Relaxed point defects in HfGe (Cmcm)

Each is one defect in a periodic cell, named by the atoms that it adds and removes. Nearby atoms may have rearranged, and its site needn't be the most stable one. Unless it was free, the lattice is the bulk crystal's, which may come from another functional.

One Hf vacancy (Ge24Hf23), relaxed in r2SCAN:
47
Lattice="0 10.025 0 5.6198 -5.0125 -7.7161 -5.6198 5.0125 -7.7161" pbc="T T T"
Ge 0 3.732 -14.468
Ge 1.783 0.93 -12.628
Ge 0 5.899 -12.585
Ge -1.783 10.955 -12.628
Hf -1.888 3.62 -12.53
Hf 1.888 3.62 -12.53
Hf 0 8.618 -12.528
Ge 1.893 -0.874 -10.637
Hf 0 1.406 -10.638
Ge 0 4.104 -10.612
Hf -1.87 6.433 -10.622
Hf 1.87 6.433 -10.622
Ge -1.893 9.151 -10.637
Hf 3.732 -1.392 -8.689
Ge 1.868 0.915 -8.689
Hf -1.875 3.606 -8.666
Hf 1.875 3.606 -8.666
Ge 0 5.927 -8.699
Hf -3.732 8.633 -8.689
Hf 0 8.628 -8.704
Ge -1.868 10.94 -8.689
Ge -3.837 5.942 -8.591
Ge 3.837 5.942 -8.591
Ge 1.868 -0.921 -6.752
Hf 0 1.407 -6.752
Hf 3.732 1.405 -6.752
Ge -3.769 4.12 -6.752
Ge 0 4.103 -6.752
Ge 3.769 4.12 -6.752
Hf -1.843 6.418 -6.752
Hf 1.843 6.418 -6.752
Ge -1.868 9.104 -6.752
Hf -3.732 11.43 -6.752
Ge 1.868 0.915 -4.815
Hf -1.875 3.606 -4.837
Hf 1.875 3.606 -4.837
Ge 0 5.927 -4.804
Hf 0 8.628 -4.799
Ge -1.868 10.94 -4.815
Ge 1.893 -0.874 -2.866
Hf 0 1.406 -2.865
Ge 0 4.104 -2.891
Hf -1.87 6.433 -2.881
Hf 1.87 6.433 -2.881
Ge -1.893 9.151 -2.866
Hf 0 8.618 -0.975
Ge 0 5.899 -0.918

One Ge vacancy (Ge23Hf24), relaxed in r2SCAN:
47
Lattice="0 10.025 0 5.6198 -5.0125 -7.7161 -5.6198 5.0125 -7.7161" pbc="T T T"
Hf 0 1.489 -14.468
Ge 0 5.77 -12.681
Hf -1.834 3.587 -12.556
Hf 1.834 3.587 -12.556
Ge 1.872 0.885 -12.525
Hf 0 8.572 -12.513
Ge -1.872 10.91 -12.525
Ge 1.897 -0.914 -10.585
Hf 0 1.432 -10.614
Ge 0 4.13 -10.616
Hf -1.851 6.437 -10.631
Hf 1.851 6.437 -10.631
Ge -1.897 9.111 -10.585
Hf 3.786 -1.426 -8.663
Ge 1.871 0.906 -8.688
Hf -1.872 3.599 -8.67
Hf 1.872 3.599 -8.67
Ge -3.748 5.898 -8.694
Ge 0 5.93 -8.68
Ge 3.748 5.898 -8.694
Hf -3.786 8.599 -8.663
Hf 0 8.623 -8.657
Ge -1.871 10.931 -8.688
Ge 1.94 -0.886 -6.752
Hf 0 1.434 -6.752
Hf 3.721 1.464 -6.752
Ge -3.768 4.134 -6.752
Ge 0 4.121 -6.752
Ge 3.768 4.134 -6.752
Hf -1.885 6.44 -6.752
Hf 1.885 6.44 -6.752
Ge -1.94 9.139 -6.752
Hf -3.721 11.489 -6.752
Ge 1.871 0.906 -4.815
Hf -1.872 3.599 -4.834
Hf 1.872 3.599 -4.834
Ge 0 5.93 -4.823
Hf 0 8.623 -4.846
Ge -1.871 10.931 -4.815
Ge 1.897 -0.914 -2.918
Hf 0 1.432 -2.889
Ge 0 4.13 -2.887
Hf -1.851 6.437 -2.872
Hf 1.851 6.437 -2.872
Ge -1.897 9.111 -2.918
Hf 0 8.572 -0.99
Ge 0 5.77 -0.822
